Relaxed structures from a DFT study of an O vacancy holding one H in amorphous In-Ga oxide (In:Ga = 1:2)

They can include metastable forms and reference structures, such as a clean host or a free molecule. Learned potentials proposed many of the starting structures, and made any amorphous part.

A periodic cell (Ga48HIn24O107, charge +1), relaxed in r2SCAN:
180
Lattice="13.1812 0 0 0 13.1812 0 0 0 13.1812" pbc="T T T"
O 7.984 8.606 0.146
Ga 8.213 0.637 0.261
O 3.039 4.48 0.338
In 1.163 8.713 0.344
In 3.665 10.87 0.265
O 1.511 1.94 0.626
O 7.833 5.351 0.651
O 5.188 7.308 0.928
Ga 9.618 8.9 0.859
O 8.524 12.141 0.931
In 11.723 6.737 0.963
Ga 4.857 0.664 1.109
O 8.711 2.216 1.06
In 6.956 3.461 1.115
O 3.296 12.819 1.13
Ga 6.847 11.402 1.404
Ga 10.469 11.94 1.425
In 7.196 7.158 1.533
O 1.66 10.597 1.471
Ga 0.729 12.175 1.689
O 5.132 2.289 1.916
In 10.691 2.282 1.906
O 9.457 7.373 1.905
O 0.838 5.276 1.984
H 1.098 6.222 2.003
O 12.247 11.459 2.033
Ga 2.667 4.526 2.114
O 12.546 8.271 2.109
O 10.05 10.182 2.133
O 2.034 7.942 2.161
O 4.151 10.046 2.312
Ga 1.112 2.034 2.416
O 5.727 12.552 2.369
O 10.387 0.279 2.518
O 12.622 2.895 2.482
O 7.259 10.005 2.459
O 11.201 5.362 2.572
In 4.18 7.729 2.739
O 1.06 0.282 3.003
Ga 12.05 9.88 2.969
O 7.039 3.707 3.155
O 3.548 5.696 3.212
Ga 2.356 9.973 3.167
O 2.184 3.222 3.291
Ga 12.747 4.596 3.265
Ga 9.991 6.511 3.422
O 6.194 7.388 3.377
Ga 8.663 10.259 3.545
Ga 4.708 11.419 3.466
Ga 0.728 7.665 3.676
In 5.733 2.245 3.888
O 0.604 9.678 3.934
O 10.162 2.503 4.075
O 2.948 11.608 4.109
Ga 9.525 0.535 4.171
O 7.739 1.084 4.22
O 8.425 5.951 4.174
O 3.239 8.775 4.377
In 8.498 3.876 4.535
O 8.748 8.715 4.539
O 8.701 11.826 4.523
O 11.196 10.149 4.58
Ga 7.416 7.434 4.688
Ga 1.792 12.932 4.659
O 10.96 7.194 4.767
O 5.937 11.116 4.82
Ga 6.933 12.767 4.949
O 5.206 0.515 4.951
O 12.529 4.438 5.086
In 3.282 5.039 5.143
O 4.832 3.657 5.193
O 12.762 1.74 5.62
Ga 11.361 2.987 5.568
Ga 10.419 8.795 5.615
O 0.385 12.215 5.583
O 2.518 1.06 5.739
O 10.376 0.251 5.831
In 13.034 10.2 5.929
O 9.998 4.388 5.993
Ga 3.069 8.578 6.159
Ga 12.183 0.019 6.314
O 7.509 3.391 6.34
In 11.608 5.974 6.296
O 3.755 6.815 6.27
Ga 4.167 0.706 6.515
O 6.867 7.593 6.455
O 2.081 4.329 6.637
O 11.986 8.555 6.638
In 1.183 2.432 6.788
Ga 5.726 3.565 6.793
In 5.577 10.928 6.838
In 9.393 11.739 6.77
O 7.343 12.544 6.811
O 1.626 9.463 6.859
O 9.346 9.619 6.951
Ga 5.338 6.836 7.244
O 11.583 11.402 7.171
O 4.444 9.226 7.253
O 5.233 1.916 7.432
Ga 9.05 3.418 7.462
O 10.923 2.794 7.555
O 4.389 12.408 7.601
O 13.156 6.424 7.687
Ga 7.964 8.664 7.658
O 5.26 5.027 7.769
O 10.48 6.898 7.883
O 12.308 0.628 8.086
Ga 1.251 5.192 8.101
O 8.824 1.661 8.164
O 6.998 10.151 8.178
In 6.897 0.924 8.292
O 0.264 3.623 8.393
Ga 12.12 7.89 8.39
O 2.056 1.533 8.483
Ga 10.515 1.022 8.625
Ga 1.464 9.887 8.698
O 8.532 4.571 8.805
O 1.805 11.693 8.927
O 5.225 7.343 9.042
O 8.088 7.492 9.001
O 12.841 9.631 8.955
Ga 11.6 11.11 9.041
O 9.939 12.407 9.001
Ga 11.784 3.49 9.059
Ga 4.281 8.93 9.152
Ga 9.526 6.121 9.264
In 0.668 0.192 9.403
O 2.273 5.622 9.51
O 2.57 8.822 9.606
In 4.353 5.36 9.74
In 3.67 12.121 9.746
O 6.663 2.424 9.821
O 11.015 4.94 9.809
Ga 6.71 11.047 9.76
O 4.957 10.473 9.942
O 6.672 12.839 9.92
O 4.209 0.906 10.027
Ga 2.846 2.11 10.043
O 11.146 2.051 10.155
Ga 7.516 3.931 10.267
O 11.898 7.565 10.259
Ga 6.999 7.004 10.404
O 10.624 10.194 10.383
O 12.438 12.214 10.403
O 6.319 5.304 10.518
O 3.478 3.631 10.861
O 8.764 6.396 11.049
O 1.433 1.321 11.127
O 7.883 10.572 11.083
In 9.552 11.889 11.107
In 5.825 1.246 11.302
In 12.154 5.801 11.288
Ga 11.672 9.022 11.345
O 0.331 4.218 11.478
O 5.999 8.204 11.452
O 8.82 3.623 11.618
O 3.805 6.325 11.57
Ga 10.042 2.234 11.654
O 9.025 0.675 11.755
In 1.985 5.449 11.765
O 3.011 12.048 11.773
O 13.131 9.865 12.169
Ga 12.664 11.655 12.155
Ga 6.896 9.588 12.278
In 0.089 2.404 12.421
O 5.981 3.284 12.484
Ga 9.073 5.298 12.481
Ga 4.451 7.708 12.497
Ga 4.164 3.344 12.639
Ga 2.383 0.389 12.729
O 3.977 1.5 12.667
O 0.394 6.805 12.715
O 3.144 8.963 12.754
O 10.898 11.818 12.788
O 10.866 5.353 12.869
O 10.901 8.341 12.89
O 11.307 2.215 13.019
O 6.41 0.458 13.145
O 0.541 12.799 13.133
O 5.824 10.758 13.168

A periodic cell (Ga48HIn24O107, charge +1), relaxed in HSE06:
180
Lattice="13.1812 0 0 0 13.1812 0 0 0 13.1812" pbc="T T T"
Ga 8.207 0.631 0.246
O 7.97 8.621 0.161
O 3.036 4.48 0.344
In 1.175 8.717 0.348
In 3.67 10.875 0.269
O 1.483 1.924 0.625
O 7.83 5.351 0.642
In 11.734 6.759 0.95
O 5.178 7.308 0.927
Ga 9.607 8.896 0.871
O 8.517 12.145 0.927
O 8.719 2.206 1.045
Ga 4.863 0.667 1.105
In 6.972 3.456 1.116
O 3.308 12.82 1.12
Ga 6.846 11.399 1.406
Ga 10.464 11.932 1.423
In 7.184 7.152 1.515
O 1.663 10.599 1.475
Ga 0.726 12.17 1.693
O 5.165 2.278 1.922
In 10.691 2.254 1.902
O 9.424 7.381 1.917
O 0.846 5.27 2.002
H 1.089 6.215 2.018
O 12.242 11.46 2.036
Ga 2.665 4.526 2.122
O 12.546 8.287 2.091
O 10.04 10.186 2.13
O 2.043 7.959 2.16
O 4.151 10.047 2.313
Ga 1.099 2.03 2.414
O 5.72 12.548 2.358
O 10.379 0.271 2.517
O 12.606 2.896 2.482
O 7.254 10.025 2.479
O 11.214 5.409 2.557
In 4.18 7.725 2.739
O 1.059 0.278 3.006
Ga 12.063 9.881 2.968
O 7.073 3.683 3.153
O 3.538 5.696 3.227
Ga 2.359 9.965 3.161
O 2.193 3.2 3.266
Ga 12.729 4.603 3.255
Ga 9.991 6.527 3.421
O 6.201 7.376 3.36
Ga 4.707 11.419 3.461
Ga 8.665 10.258 3.55
Ga 0.736 7.66 3.687
In 5.749 2.251 3.888
O 0.607 9.68 3.936
O 10.165 2.504 4.073
O 2.947 11.61 4.1
Ga 9.528 0.529 4.175
O 7.748 1.071 4.226
O 8.437 5.946 4.183
O 3.243 8.77 4.372
In 8.509 3.881 4.544
O 8.745 8.711 4.537
O 8.707 11.817 4.536
O 11.202 10.133 4.574
Ga 7.418 7.427 4.676
Ga 1.791 12.926 4.665
O 10.941 7.188 4.787
O 5.921 11.142 4.832
O 5.224 0.54 4.957
Ga 6.939 12.77 4.964
O 12.507 4.444 5.071
O 4.844 3.663 5.192
In 3.303 5.047 5.158
Ga 11.364 2.986 5.567
Ga 10.418 8.796 5.618
O 0.379 12.213 5.589
O 12.768 1.748 5.65
O 10.387 0.238 5.823
O 2.52 1.044 5.761
In 13.028 10.2 5.924
O 10.004 4.376 6.003
Ga 3.07 8.587 6.153
Ga 12.185 0.021 6.326
O 7.515 3.406 6.338
In 11.606 5.972 6.296
O 3.758 6.822 6.269
O 6.86 7.587 6.443
Ga 4.183 0.706 6.512
O 2.075 4.333 6.621
O 11.978 8.57 6.645
In 1.195 2.436 6.795
Ga 5.734 3.564 6.793
O 1.624 9.473 6.849
In 5.573 10.935 6.839
In 9.401 11.735 6.759
O 7.358 12.541 6.819
O 9.327 9.619 6.939
Ga 5.339 6.828 7.241
O 4.44 9.241 7.241
O 11.572 11.399 7.177
O 5.256 1.913 7.431
Ga 9.05 3.407 7.462
O 10.916 2.781 7.557
Ga 7.951 8.662 7.65
O 4.398 12.412 7.599
O 13.16 6.431 7.667
O 5.244 5.023 7.763
O 10.496 6.887 7.894
O 12.301 0.61 8.101
Ga 1.247 5.195 8.09
O 8.824 1.65 8.153
O 6.984 10.146 8.173
In 6.906 0.919 8.3
O 0.245 3.64 8.37
Ga 12.129 7.888 8.389
O 2.026 1.556 8.506
Ga 10.512 1.015 8.636
Ga 1.465 9.898 8.687
O 8.54 4.555 8.81
O 12.847 9.633 8.946
O 1.818 11.701 8.94
Ga 11.774 3.488 9.049
O 5.215 7.346 9.031
O 8.081 7.483 8.986
Ga 11.604 11.108 9.045
O 9.944 12.405 9.02
Ga 4.281 8.937 9.132
Ga 9.524 6.11 9.257
In 0.669 0.187 9.405
O 2.269 5.603 9.506
O 2.574 8.832 9.582
In 4.341 5.368 9.739
O 6.685 2.407 9.843
O 11.025 4.942 9.809
Ga 6.708 11.05 9.752
In 3.677 12.122 9.755
O 4.956 10.475 9.927
O 6.641 12.838 9.908
O 4.19 0.907 10.037
Ga 2.831 2.11 10.063
O 11.134 2.059 10.153
Ga 7.517 3.929 10.271
O 11.925 7.566 10.264
Ga 6.994 6.997 10.39
O 10.637 10.194 10.393
O 12.458 12.199 10.405
O 6.309 5.299 10.492
O 3.478 3.633 10.864
O 8.751 6.384 11.034
O 1.418 1.32 11.134
O 7.877 10.586 11.079
In 9.562 11.879 11.11
In 5.804 1.252 11.299
In 12.154 5.801 11.286
Ga 11.674 9.014 11.354
O 0.335 4.233 11.5
O 6.007 8.195 11.455
O 8.826 3.625 11.616
O 3.79 6.334 11.566
Ga 10.042 2.231 11.659
O 9.045 0.663 11.759
In 1.985 5.453 11.773
O 3.03 12.052 11.778
O 13.122 9.855 12.189
Ga 12.666 11.645 12.157
Ga 6.897 9.59 12.27
In 0.091 2.417 12.42
O 5.976 3.291 12.504
Ga 9.073 5.301 12.474
Ga 4.448 7.711 12.495
Ga 4.162 3.352 12.641
Ga 2.382 0.384 12.734
O 3.968 1.512 12.673
O 0.399 6.81 12.72
O 3.148 8.973 12.757
O 10.899 11.818 12.788
O 10.863 5.388 12.859
O 10.881 8.342 12.892
O 11.315 2.228 13.016
O 6.406 0.469 13.126
O 0.552 12.773 13.135
O 5.827 10.751 13.17
